Relaxed structures from a DFT study of Zr on Al's site next to a vacancy of N in AlN (P63mc)

They can include metastable forms and reference structures, such as a clean host or a free molecule. Learned potentials proposed many of the starting structures, and made any amorphous part.

A periodic cell (Al149N149Zr, charge +1, net moment 1 μB), relaxed in r2SCAN:
299
Lattice="15.5355 0 0 -7.7677 13.4541 0 0 0 14.9367" pbc="T T T"
Al 4.659 4.484 -0.001
Al 7.767 4.483 0
Al 3.105 7.175 -0.001
Al 6.211 7.175 0
Al 4.658 9.868 0
N 6.234 1.745 1.907
N -0.002 1.797 1.898
N 3.091 1.816 1.896
N 9.339 1.796 1.897
N 12.434 1.798 1.899
N -1.553 4.482 1.898
N 1.553 4.485 1.898
N 4.665 4.476 1.902
N 7.768 4.477 1.902
N 10.874 4.479 1.899
N -3.117 7.154 1.896
N 0.01 7.152 1.896
N 3.101 7.185 1.902
N 6.211 7.175 1.9
N 9.318 7.172 1.9
N -1.545 9.734 1.852
N -4.661 9.867 1.895
N 1.521 9.91 1.907
N 4.653 9.872 1.902
N 7.762 9.866 1.9
N -6.239 12.56 1.896
N -3.218 12.633 1.853
N 3.117 12.573 1.897
N 6.209 12.561 1.899
Zr -1.423 11.737 2.261
Al 1.544 0.901 2.489
Al 4.624 0.947 2.506
Al 7.827 0.919 2.535
Al 10.895 0.909 2.498
Al 13.985 0.9 2.491
Al 0 3.589 2.49
Al 3.1 3.6 2.494
Al 6.221 3.583 2.495
Al 9.326 3.596 2.495
Al 12.431 3.59 2.491
Al -1.555 6.27 2.489
Al 1.56 6.268 2.494
Al 4.661 6.28 2.49
Al 7.763 6.277 2.49
Al 10.866 6.268 2.492
Al -3.136 8.931 2.494
Al 0.025 8.914 2.506
Al 3.106 8.979 2.495
Al 6.21 8.968 2.49
Al 9.312 8.965 2.488
Al -4.71 11.656 2.494
Al 1.602 11.702 2.535
Al 4.669 11.662 2.496
Al 7.754 11.659 2.492
N 1.555 0.898 4.389
N 4.66 0.9 4.394
N 7.779 0.919 4.42
N 10.879 0.901 4.396
N 13.984 0.898 4.39
N 0.001 3.589 4.389
N 3.107 3.589 4.392
N 6.214 3.585 4.39
N 9.325 3.59 4.392
N 12.43 3.59 4.39
N -1.553 6.281 4.389
N 1.554 6.279 4.392
N 4.659 6.279 4.388
N 7.766 6.277 4.389
N 10.874 6.28 4.39
N -3.106 8.969 4.385
N 0.002 8.968 4.394
N 3.104 8.972 4.39
N 6.212 8.97 4.389
N 9.321 8.97 4.387
N -4.662 11.663 4.385
N -1.547 11.665 4.423
N 1.578 11.66 4.42
N 4.664 11.663 4.393
N 7.767 11.66 4.39
Al 0 1.796 4.981
Al 3.101 1.798 4.989
Al 6.21 1.801 4.998
Al 9.339 1.808 5.004
Al 12.436 1.799 4.985
Al -1.552 4.485 4.981
Al 1.553 4.485 4.984
Al 4.66 4.487 4.982
Al 7.769 4.486 4.983
Al 10.878 4.488 4.984
Al -3.108 7.172 4.983
Al 0 7.169 4.989
Al 3.108 7.175 4.982
Al 6.213 7.176 4.98
Al 9.319 7.175 4.98
Al -4.663 9.866 4.982
Al -1.557 9.86 4.992
Al 1.557 9.861 4.998
Al 4.661 9.868 4.983
Al 7.766 9.866 4.98
Al -6.218 12.56 4.983
Al -3.114 12.559 4.992
Al 0.014 12.566 4.981
Al 3.127 12.567 5.004
Al 6.218 12.56 4.984
N 0.001 1.795 6.879
N 3.107 1.795 6.884
N 6.213 1.794 6.891
N 9.326 1.798 6.895
N 12.431 1.796 6.882
N -1.553 4.486 6.879
N 1.554 4.486 6.881
N 4.661 4.486 6.88
N 7.767 4.485 6.881
N 10.876 4.486 6.881
N -3.108 7.177 6.881
N 0 7.176 6.884
N 3.107 7.177 6.88
N 6.213 7.176 6.879
N 9.32 7.176 6.878
N -4.66 9.868 6.88
N -1.554 9.865 6.887
N 1.552 9.867 6.891
N 4.66 9.867 6.881
N 7.767 9.866 6.878
N -6.214 12.557 6.881
N -3.109 12.559 6.887
N 0.006 12.562 6.887
N 3.112 12.561 6.895
N 6.215 12.558 6.881
Al 1.552 0.898 7.471
Al 4.658 0.898 7.478
Al 7.771 0.899 7.478
Al 10.882 0.902 7.48
Al 13.984 0.898 7.471
Al 0 3.589 7.47
Al 3.107 3.59 7.471
Al 6.214 3.592 7.474
Al 9.322 3.594 7.476
Al 12.43 3.59 7.471
Al -1.555 6.278 7.471
Al 1.555 6.279 7.471
Al 4.661 6.28 7.471
Al 7.766 6.28 7.47
Al 10.873 6.28 7.469
Al -3.109 8.969 7.475
Al -0.001 8.968 7.478
Al 3.11 8.968 7.474
Al 6.214 8.969 7.47
Al 9.319 8.969 7.468
Al -4.663 11.66 7.475
Al -1.551 11.663 7.469
Al 1.556 11.663 7.478
Al 4.666 11.659 7.476
Al 7.767 11.659 7.469
N 1.551 0.898 9.368
N 4.659 0.896 9.378
N 7.768 0.896 9.381
N 10.877 0.899 9.375
N 13.982 0.897 9.37
N -0.001 3.588 9.369
N 3.107 3.589 9.37
N 6.213 3.59 9.371
N 9.32 3.591 9.373
N 12.428 3.589 9.37
N -1.555 6.278 9.368
N 1.554 6.279 9.37
N 4.66 6.279 9.37
N 7.765 6.279 9.369
N 10.872 6.279 9.368
N -3.108 8.969 9.375
N -0.003 8.969 9.378
N 3.108 8.969 9.371
N 6.212 8.969 9.369
N 9.318 8.968 9.367
N -4.662 11.661 9.375
N -1.555 11.66 9.377
N 1.552 11.662 9.381
N 4.662 11.659 9.373
N 7.766 11.659 9.368
Al -0.001 1.795 9.958
Al 3.102 1.797 9.956
Al 6.212 1.799 9.955
Al 9.325 1.798 9.956
Al 12.432 1.797 9.96
Al -1.554 4.484 9.958
Al 1.552 4.485 9.957
Al 4.66 4.487 9.96
Al 7.766 4.487 9.961
Al 10.875 4.486 9.958
Al -3.109 7.171 9.955
Al -0.001 7.171 9.956
Al 3.107 7.175 9.96
Al 6.213 7.176 9.959
Al 9.318 7.175 9.957
Al -4.667 9.864 9.954
Al -1.556 9.866 9.961
Al 1.556 9.864 9.955
Al 4.661 9.865 9.961
Al 7.765 9.866 9.957
Al -6.22 12.559 9.955
Al -3.11 12.557 9.961
Al -0.003 12.556 9.964
Al 3.112 12.56 9.956
Al 6.214 12.558 9.958
N -0.002 1.795 11.858
N 3.101 1.797 11.855
N 6.212 1.798 11.855
N 9.324 1.796 11.856
N 12.43 1.796 11.859
N -1.554 4.484 11.858
N 1.552 4.485 11.856
N 4.66 4.485 11.861
N 7.765 4.484 11.862
N 10.874 4.483 11.858
N -3.11 7.169 11.854
N -0.002 7.17 11.855
N 3.106 7.176 11.861
N 6.212 7.175 11.86
N 9.317 7.173 11.858
N -4.669 9.862 11.853
N -1.558 9.864 11.874
N 1.555 9.864 11.855
N 4.658 9.866 11.862
N 7.763 9.866 11.858
N -6.222 12.559 11.854
N -3.112 12.556 11.874
N -0.009 12.553 11.882
N 3.11 12.56 11.856
N 6.212 12.559 11.858
Al 1.549 0.898 12.444
Al 4.654 0.91 12.432
Al 7.769 0.911 12.423
Al 10.879 0.9 12.442
Al 13.982 0.898 12.446
Al -0.001 3.588 12.445
Al 3.104 3.591 12.444
Al 6.212 3.591 12.449
Al 9.321 3.591 12.445
Al 12.428 3.589 12.446
Al -1.556 6.275 12.444
Al 1.554 6.276 12.444
Al 4.659 6.279 12.449
Al 7.764 6.278 12.448
Al 10.87 6.275 12.444
Al -3.123 8.958 12.432
Al 0.007 8.959 12.432
Al 3.108 8.967 12.449
Al 6.211 8.968 12.448
Al 9.312 8.965 12.445
Al -4.68 11.654 12.432
Al -1.567 11.653 12.448
Al 1.565 11.655 12.424
Al 4.662 11.66 12.445
Al 7.761 11.659 12.444
N 1.551 0.897 14.346
N 4.655 0.914 14.332
N 7.774 0.912 14.331
N 10.877 0.899 14.345
N 13.981 0.897 14.347
N 0 3.589 14.346
N 3.105 3.592 14.344
N 9.32 3.588 14.347
N 12.427 3.589 14.347
N -1.556 6.278 14.346
N 1.556 6.276 14.344
N 7.762 6.275 14.349
N 10.866 6.273 14.344
N -3.13 8.951 14.332
N 0.011 8.957 14.332
N 6.208 8.968 14.349
N 9.312 8.965 14.346
N -4.689 11.651 14.332
N 1.569 11.66 14.331
N 4.659 11.661 14.347
N 7.757 11.657 14.344
N 6.213 3.581 14.355
N 4.658 6.278 14.351
N 3.1 8.973 14.355
N -1.58 11.646 14.408
Al 0.028 12.574 14.826
Al -0.003 1.796 14.935
Al 3.096 1.806 14.93
Al 6.215 1.788 14.931
Al 9.333 1.802 14.929
Al 12.433 1.797 14.934
Al -1.554 4.482 14.935
Al 1.552 4.485 14.934
Al 10.874 4.483 14.935
Al -3.118 7.158 14.933
Al 0.004 7.161 14.93
Al 9.315 7.171 14.935
Al -1.564 9.795 14.877
Al -4.675 9.859 14.928
Al 1.548 9.871 14.931
Al 7.76 9.865 14.935
Al -6.236 12.558 14.933
Al -3.175 12.585 14.877
Al 3.119 12.565 14.929
Al 6.211 12.559 14.935

A periodic cell (Al149N149Zr, net moment 2 μB), relaxed in r2SCAN:
299
Lattice="15.5355 0 0 -7.7677 13.4541 0 0 0 14.9367" pbc="T T T"
Al 0.019 1.803 0.008
Al 3.106 1.8 0.003
Al 6.193 1.803 0.008
Al 9.324 1.769 0.001
Al 12.422 1.769 0.001
Al -1.556 4.474 0.003
Al 1.554 4.489 0.002
Al 4.657 4.489 0.002
Al 7.768 4.474 0.003
Al 10.873 4.47 0.004
Al -3.111 7.167 0.001
Al -0.01 7.162 0.002
Al 3.106 7.178 -0.001
Al 6.221 7.162 0.002
Al 9.323 7.167 0.001
Al 1.527 9.84 0
Al 4.684 9.84 0
Al -4.662 9.862 0
Al -6.198 12.559 0.004
Al -3.126 12.559 0.004
Al -0.066 12.56 0
Al 6.278 12.56 0
N 0.009 1.798 1.907
N 3.106 1.798 1.903
N 6.203 1.798 1.907
N 9.296 1.81 1.923
N 12.451 1.81 1.923
N -1.552 4.488 1.902
N 1.554 4.488 1.902
N 4.658 4.488 1.902
N 7.763 4.488 1.902
N 10.873 4.483 1.904
N -3.109 7.174 1.901
N -0.002 7.175 1.902
N 3.106 7.181 1.9
N 6.214 7.175 1.902
N 9.32 7.174 1.901
N -4.662 9.866 1.901
N -1.557 9.866 1.901
N 1.548 9.867 1.899
N 4.664 9.867 1.899
N 7.769 9.866 1.901
N -6.211 12.559 1.905
N -3.113 12.559 1.905
N -0.01 12.559 1.901
N 6.221 12.559 1.901
N 3.106 12.559 1.979
Al 1.557 0.899 2.495
Al 4.655 0.899 2.495
Al 7.755 0.9 2.498
Al 10.873 0.922 2.477
Al 13.991 0.9 2.498
Al 0.001 3.591 2.493
Al 3.106 3.591 2.492
Al 6.211 3.591 2.493
Al 9.314 3.597 2.499
Al 12.433 3.597 2.499
Al -1.555 6.279 2.492
Al 1.553 6.281 2.491
Al 4.659 6.281 2.491
Al 7.766 6.279 2.492
Al 10.873 6.278 2.491
Al -3.11 8.967 2.49
Al -0.005 8.968 2.491
Al 3.106 8.974 2.49
Al 6.216 8.968 2.491
Al 9.321 8.967 2.49
Al -4.662 11.658 2.494
Al -1.562 11.659 2.494
Al 1.54 11.657 2.505
Al 4.671 11.657 2.505
Al 7.773 11.659 2.494
N 1.554 0.898 4.394
N 4.657 0.898 4.394
N 7.762 0.896 4.398
N 10.873 0.911 4.393
N 13.985 0.896 4.398
N 0 3.59 4.393
N 3.106 3.59 4.392
N 6.212 3.59 4.393
N 9.318 3.595 4.398
N 12.429 3.595 4.398
N -1.554 6.28 4.391
N 1.553 6.281 4.39
N 4.659 6.281 4.39
N 7.766 6.28 4.391
N 10.873 6.28 4.391
N -3.109 8.969 4.39
N -0.002 8.97 4.391
N 3.106 8.973 4.391
N 6.213 8.97 4.391
N 9.32 8.969 4.39
N -4.662 11.659 4.393
N -1.558 11.66 4.393
N 1.544 11.659 4.401
N 4.667 11.659 4.401
N 7.769 11.66 4.393
Al 0.001 1.796 4.982
Al 3.106 1.796 4.983
Al 6.21 1.796 4.982
Al 9.32 1.797 4.979
Al 12.427 1.797 4.979
Al -1.553 4.488 4.983
Al 1.553 4.487 4.981
Al 4.658 4.487 4.981
Al 7.764 4.488 4.983
Al 10.873 4.488 4.983
Al -3.109 7.176 4.98
Al -0.001 7.176 4.98
Al 3.106 7.178 4.979
Al 6.213 7.176 4.98
Al 9.32 7.176 4.98
Al -4.662 9.865 4.98
Al -1.557 9.866 4.98
Al 1.551 9.867 4.985
Al 4.661 9.867 4.985
Al 7.768 9.866 4.98
Al -6.214 12.558 4.981
Al -3.11 12.558 4.981
Al -0.005 12.558 4.987
Al 3.106 12.565 4.966
Al 6.217 12.558 4.987
N 0.001 1.796 6.88
N 3.106 1.796 6.881
N 6.21 1.796 6.88
N 9.32 1.795 6.882
N 12.427 1.795 6.882
N -1.553 4.486 6.881
N 1.553 4.486 6.88
N 4.659 4.486 6.88
N 7.765 4.486 6.881
N 10.873 4.487 6.881
N -3.109 7.176 6.88
N -0.001 7.175 6.879
N 3.106 7.176 6.878
N 6.213 7.175 6.879
N 9.32 7.175 6.88
N -4.662 9.866 6.88
N -1.557 9.865 6.878
N 1.551 9.867 6.885
N 4.66 9.867 6.885
N 7.768 9.865 6.878
N -6.214 12.558 6.88
N -3.11 12.558 6.88
N -0.003 12.557 6.886
N 3.106 12.557 6.876
N 6.214 12.557 6.886
Al 1.553 0.898 7.469
Al 4.658 0.898 7.469
Al 7.764 0.9 7.465
Al 10.873 0.895 7.468
Al 13.983 0.9 7.465
Al 0 3.589 7.47
Al 3.106 3.589 7.47
Al 6.212 3.589 7.47
Al 9.32 3.59 7.466
Al 12.427 3.59 7.466
Al -1.555 6.279 7.469
Al 1.552 6.279 7.469
Al 4.659 6.279 7.469
Al 7.767 6.279 7.469
Al 10.873 6.279 7.47
Al -3.109 8.969 7.469
Al -0.004 8.968 7.467
Al 3.106 8.968 7.467
Al 6.215 8.968 7.467
Al 9.321 8.969 7.469
Al -4.662 11.66 7.468
Al -1.558 11.659 7.467
Al 1.554 11.663 7.47
Al 4.657 11.663 7.47
Al 7.77 11.659 7.467
N 1.553 0.898 9.368
N 4.659 0.898 9.368
N 7.764 0.9 9.363
N 10.873 0.889 9.376
N 13.983 0.9 9.363
N -0.001 3.589 9.369
N 3.106 3.589 9.369
N 6.212 3.589 9.369
N 9.321 3.59 9.365
N 12.426 3.59 9.365
N -1.556 6.277 9.369
N 1.552 6.279 9.369
N 4.659 6.279 9.369
N 7.768 6.277 9.369
N 10.873 6.278 9.369
N -3.11 8.968 9.369
N -0.006 8.966 9.366
N 3.106 8.966 9.365
N 6.217 8.966 9.365
N 9.321 8.968 9.369
N -4.662 11.659 9.367
N -1.56 11.657 9.365
N 1.553 11.661 9.379
N 4.658 11.661 9.379
N 7.772 11.657 9.365
Al 9.317 1.796 9.948
Al 12.43 1.796 9.948
Al 1.55 9.857 9.948
Al 4.662 9.857 9.948
Al -0.012 12.562 9.946
Al 6.223 12.562 9.946
Al 0 1.795 9.959
Al 3.106 1.795 9.958
Al 6.211 1.795 9.959
Al -1.555 4.483 9.957
Al 1.552 4.485 9.959
Al 4.659 4.485 9.959
Al 7.767 4.483 9.957
Al 10.873 4.485 9.956
Al -3.109 7.174 9.959
Al -0.003 7.173 9.957
Al 3.106 7.173 9.958
Al 6.215 7.173 9.957
Al 9.32 7.174 9.959
Al -4.662 9.866 9.958
Al -1.557 9.865 9.957
Al 7.769 9.865 9.957
Al -6.213 12.558 9.956
Al -3.111 12.558 9.956
Al 3.106 12.554 9.975
N 9.314 1.802 11.844
N 12.433 1.802 11.844
N 1.545 9.847 11.844
N 4.666 9.847 11.844
N -0.024 12.564 11.839
N 6.235 12.564 11.839
N 0 1.795 11.857
N 3.106 1.796 11.857
N 6.211 1.795 11.857
N -1.555 4.482 11.858
N 1.552 4.485 11.859
N 4.659 4.485 11.859
N 7.766 4.482 11.858
N 10.873 4.482 11.857
N -3.109 7.172 11.859
N -0.005 7.168 11.856
N 3.106 7.173 11.859
N 6.216 7.168 11.856
N 9.321 7.172 11.859
N -4.662 9.865 11.858
N -1.558 9.864 11.858
N 7.769 9.864 11.858
N 3.106 12.53 11.912
N -6.209 12.56 11.854
N -3.115 12.56 11.854
Al 1.554 0.898 12.448
Al 4.658 0.898 12.448
Al 0 3.587 12.448
Al 3.106 3.589 12.448
Al 6.212 3.587 12.448
Al 9.319 3.588 12.446
Al 12.428 3.588 12.446
Al -1.557 6.273 12.448
Al 1.551 6.277 12.447
Al 4.66 6.277 12.447
Al 7.769 6.273 12.448
Al 10.873 6.274 12.449
Al -3.111 8.965 12.448
Al -0.009 8.959 12.447
Al 3.106 8.968 12.442
Al 6.221 8.959 12.447
Al 9.322 8.965 12.448
Al 1.499 11.636 12.409
Al 4.712 11.636 12.409
Al -4.662 11.659 12.447
Al -1.569 11.66 12.445
Al 7.78 11.66 12.445
Al 7.766 0.897 12.451
Al 10.873 0.922 12.45
Al 13.981 0.897 12.451
N 1.562 0.898 14.349
N 4.649 0.898 14.349
N 0.004 3.592 14.349
N 3.106 3.592 14.349
N 6.208 3.592 14.349
N 9.322 3.572 14.346
N 12.425 3.572 14.346
N -1.561 6.266 14.348
N 1.553 6.281 14.348
N 4.659 6.281 14.348
N 7.772 6.266 14.348
N 10.873 6.265 14.349
N -0.02 8.946 14.346
N 6.231 8.946 14.346
N -3.114 8.959 14.348
N 3.106 8.978 14.345
N 9.325 8.959 14.348
N 1.404 11.597 14.294
N 4.808 11.597 14.294
N -4.662 11.655 14.347
N -1.596 11.652 14.345
N 7.808 11.652 14.345
N 7.725 0.899 14.35
N 14.022 0.899 14.35
Zr 3.106 12.745 14.769
Al -1.565 9.86 14.935
Al 7.776 9.86 14.935

A periodic cell (Al149N149Zr, charge -1, net moment 1 μB), relaxed in r2SCAN:
299
Lattice="15.5355 0 0 -7.7677 13.4541 0 0 0 14.9367" pbc="T T T"
Al -0.009 1.811 0.002
Al 6.225 1.805 0.005
Al 9.325 1.792 0.004
Al 12.43 1.793 0.003
Al -1.568 4.506 0.005
Al 1.544 4.494 0.001
Al 4.657 4.487 0.001
Al 7.763 4.469 0.005
Al 10.877 4.478 0.011
Al 9.3 7.121 0.002
Al -0.023 7.189 0.008
Al 3.094 7.179 0.001
Al -3.114 7.273 0.041
Al -1.642 9.823 0.04
Al 1.527 9.868 0.005
Al 4.641 9.866 0.002
Al -3.071 12.603 0.002
Al 0.007 12.558 0.011
Al 3.108 12.556 0.003
N 0 1.794 1.903
N 3.108 1.797 1.9
N 6.219 1.798 1.907
N 9.325 1.791 1.904
N 12.431 1.789 1.904
N -1.547 4.472 1.905
N 1.554 4.485 1.903
N 4.66 4.485 1.902
N 7.766 4.478 1.907
N 10.869 4.465 1.91
N 0.001 7.175 1.912
N 3.107 7.175 1.903
N 6.212 7.172 1.9
N 9.317 7.163 1.906
N 1.567 9.867 1.905
N 4.661 9.866 1.903
N 7.761 9.861 1.896
N -6.213 12.565 1.896
N -3.098 12.567 1.906
N 0.014 12.571 1.91
N 3.112 12.557 1.904
N 6.219 12.554 1.9
N -3.102 7.101 1.97
N -4.675 9.874 1.993
N -1.488 9.899 1.969
Al -3.088 8.958 2.384
Al 1.555 0.899 2.489
Al 4.663 0.901 2.493
Al 7.773 0.901 2.495
Al 10.877 0.895 2.492
Al 13.985 0.894 2.49
Al 0.002 3.585 2.492
Al 3.106 3.589 2.49
Al 6.213 3.588 2.495
Al 9.32 3.581 2.495
Al 12.43 3.586 2.493
Al -1.546 6.261 2.512
Al 1.552 6.279 2.491
Al 4.659 6.278 2.49
Al 7.765 6.274 2.493
Al 10.873 6.26 2.506
Al 0.019 8.972 2.512
Al 3.11 8.969 2.492
Al 6.213 8.967 2.489
Al 9.321 8.966 2.496
Al -4.658 11.662 2.496
Al -1.539 11.671 2.506
Al 1.556 11.659 2.493
Al 4.664 11.659 2.49
Al 7.776 11.655 2.484
N 1.554 0.898 4.39
N 4.662 0.904 4.393
N 7.77 0.901 4.396
N 10.876 0.896 4.394
N 13.983 0.895 4.391
N 0.003 3.583 4.393
N 3.108 3.588 4.39
N 6.212 3.589 4.394
N 9.319 3.583 4.396
N 12.43 3.583 4.394
N -1.537 6.265 4.41
N 1.56 6.274 4.392
N 4.66 6.277 4.39
N 7.762 6.274 4.393
N 10.864 6.268 4.407
N -3.092 8.96 4.366
N 0.02 8.961 4.41
N 3.112 8.968 4.393
N 6.213 8.968 4.39
N 9.31 8.96 4.398
N -4.659 11.674 4.398
N -1.55 11.675 4.407
N 1.558 11.66 4.394
N 4.663 11.66 4.391
N 7.77 11.659 4.388
Al -4.645 9.857 4.935
Al 0.001 1.792 4.98
Al 3.107 1.795 4.979
Al 6.216 1.795 4.981
Al 9.323 1.793 4.985
Al 12.43 1.792 4.981
Al -1.551 4.479 4.986
Al 1.554 4.484 4.981
Al 4.66 4.485 4.981
Al 7.767 4.482 4.981
Al 10.875 4.48 4.983
Al -3.103 7.18 4.953
Al 0.007 7.171 4.986
Al 3.108 7.175 4.981
Al 6.213 7.175 4.979
Al 9.318 7.172 4.982
Al -1.556 9.86 4.953
Al 1.56 9.867 4.985
Al 4.662 9.866 4.98
Al 7.769 9.864 4.979
Al -6.212 12.557 4.979
Al -3.106 12.562 4.982
Al 0.004 12.559 4.983
Al 3.109 12.556 4.981
Al 6.217 12.555 4.977
N -0.001 1.794 6.88
N 3.106 1.797 6.878
N 6.216 1.795 6.881
N 9.322 1.793 6.884
N 12.428 1.792 6.882
N -1.554 4.478 6.883
N 1.553 4.484 6.881
N 4.659 4.485 6.881
N 7.767 4.482 6.881
N 10.875 4.477 6.88
N -3.107 7.174 6.866
N 0.005 7.172 6.881
N 3.107 7.176 6.881
N 6.211 7.175 6.878
N 9.316 7.173 6.88
N -4.663 9.867 6.856
N -1.552 9.867 6.866
N 1.559 9.87 6.883
N 4.659 9.867 6.88
N 7.763 9.867 6.879
N -6.218 12.56 6.879
N -3.108 12.563 6.88
N 0.006 12.561 6.88
N 3.109 12.558 6.882
N 6.212 12.558 6.877
Al -3.111 8.971 7.447
Al 1.553 0.899 7.466
Al 4.66 0.9 7.466
Al 7.768 0.896 7.472
Al 10.875 0.896 7.473
Al 13.982 0.897 7.47
Al -0.001 3.588 7.472
Al 3.106 3.589 7.471
Al 6.213 3.588 7.47
Al 9.322 3.587 7.472
Al 12.428 3.586 7.473
Al -1.555 6.279 7.456
Al 1.553 6.279 7.472
Al 4.659 6.279 7.471
Al 7.765 6.277 7.466
Al 10.877 6.277 7.453
Al -0.001 8.97 7.456
Al 3.106 8.97 7.472
Al 6.212 8.968 7.466
Al 9.325 8.971 7.456
Al -4.66 11.656 7.456
Al -1.552 11.659 7.453
Al 1.554 11.661 7.472
Al 4.66 11.66 7.47
Al 7.766 11.661 7.464
N 10.873 6.275 9.349
N -1.551 11.663 9.349
N 1.551 0.905 9.364
N 4.659 0.905 9.363
N 7.767 0.897 9.371
N 10.874 0.897 9.372
N 13.98 0.898 9.37
N -0.002 3.591 9.37
N 3.105 3.59 9.371
N 6.212 3.589 9.368
N 9.321 3.588 9.371
N 12.427 3.588 9.371
N -1.552 6.279 9.353
N 1.553 6.279 9.371
N 4.657 6.279 9.371
N 7.76 6.275 9.363
N -3.119 8.976 9.351
N 0.001 8.967 9.352
N 3.103 8.969 9.37
N 6.206 8.967 9.364
N 9.315 8.968 9.36
N -4.663 11.666 9.36
N 1.552 11.661 9.371
N 4.658 11.661 9.37
N 7.762 11.663 9.361
Al -3.109 7.178 9.936
Al 9.322 7.166 9.94
Al -1.556 9.866 9.936
Al 7.759 9.868 9.945
Al -6.22 12.563 9.945
Al -3.099 12.561 9.94
Al -0.003 1.799 9.959
Al 3.106 1.796 9.958
Al 6.214 1.795 9.958
Al 9.32 1.794 9.963
Al 12.427 1.797 9.962
Al -1.557 4.493 9.959
Al 1.55 4.487 9.962
Al 4.659 4.485 9.96
Al 7.766 4.484 9.958
Al 10.875 4.491 9.962
Al -0.006 7.179 9.954
Al 3.103 7.176 9.962
Al 6.212 7.175 9.958
Al -4.67 9.872 9.96
Al 1.544 9.865 9.959
Al 4.655 9.866 9.959
Al -0.006 12.554 9.962
Al 3.103 12.557 9.962
Al 6.211 12.559 9.959
N -3.103 7.166 11.814
N 9.315 7.152 11.83
N -1.543 9.868 11.814
N 7.738 9.871 11.838
N -6.233 12.58 11.838
N -3.091 12.574 11.83
N -0.008 1.804 11.858
N 3.106 1.798 11.859
N 6.218 1.799 11.855
N 9.321 1.794 11.861
N 12.426 1.797 11.861
N -1.558 4.492 11.859
N 1.55 4.489 11.861
N 4.658 4.486 11.86
N 7.765 4.479 11.855
N 10.873 4.491 11.861
N -0.005 7.178 11.854
N 3.102 7.176 11.861
N 6.209 7.174 11.859
N -4.716 9.898 11.865
N 1.545 9.866 11.859
N 4.648 9.867 11.858
N -0.007 12.555 11.861
N 3.103 12.558 11.861
N 6.209 12.56 11.859
Al 1.546 0.91 12.448
Al 4.666 0.903 12.447
Al 13.979 0.9 12.449
Al 6.213 3.588 12.449
Al 7.765 6.27 12.447
Al 9.274 8.939 12.404
Al 6.199 8.969 12.448
Al -4.658 11.716 12.404
Al 4.656 11.66 12.449
Al 7.767 11.66 12.44
Al 7.766 0.893 12.451
Al 10.873 0.898 12.451
Al -0.009 3.598 12.451
Al 3.103 3.592 12.45
Al 9.323 3.591 12.451
Al 12.425 3.595 12.451
Al -1.568 6.292 12.451
Al 1.542 6.285 12.452
Al 4.654 6.28 12.45
Al 10.886 6.299 12.463
Al -3.107 8.97 12.465
Al -0.019 8.975 12.451
Al 3.094 8.971 12.451
Al -1.566 11.64 12.463
Al 1.545 11.66 12.451
N 1.539 0.928 14.346
N 4.677 0.937 14.346
N 13.982 0.896 14.349
N -0.012 3.603 14.35
N 3.1 3.598 14.349
N 6.209 3.59 14.349
N 7.741 6.244 14.346
N 4.648 6.28 14.349
N 9.18 8.86 14.286
N 3.088 8.972 14.35
N 6.18 8.966 14.346
N 4.661 11.66 14.349
N 7.775 11.656 14.342
N -4.637 11.837 14.286
N 7.773 0.902 14.352
N 10.878 0.895 14.351
N 9.32 3.58 14.352
N 12.429 3.583 14.352
N -1.574 6.298 14.351
N 1.539 6.287 14.352
N 10.868 6.254 14.361
N -0.027 8.977 14.351
N -1.536 11.678 14.361
N 1.558 11.662 14.352
Zr -4.476 9.76 14.713
Al 3.107 1.803 14.934
Al 6.206 7.171 14.934
Al 7.741 9.853 14.933
Al -6.217 12.587 14.933
Al 6.218 12.555 14.935
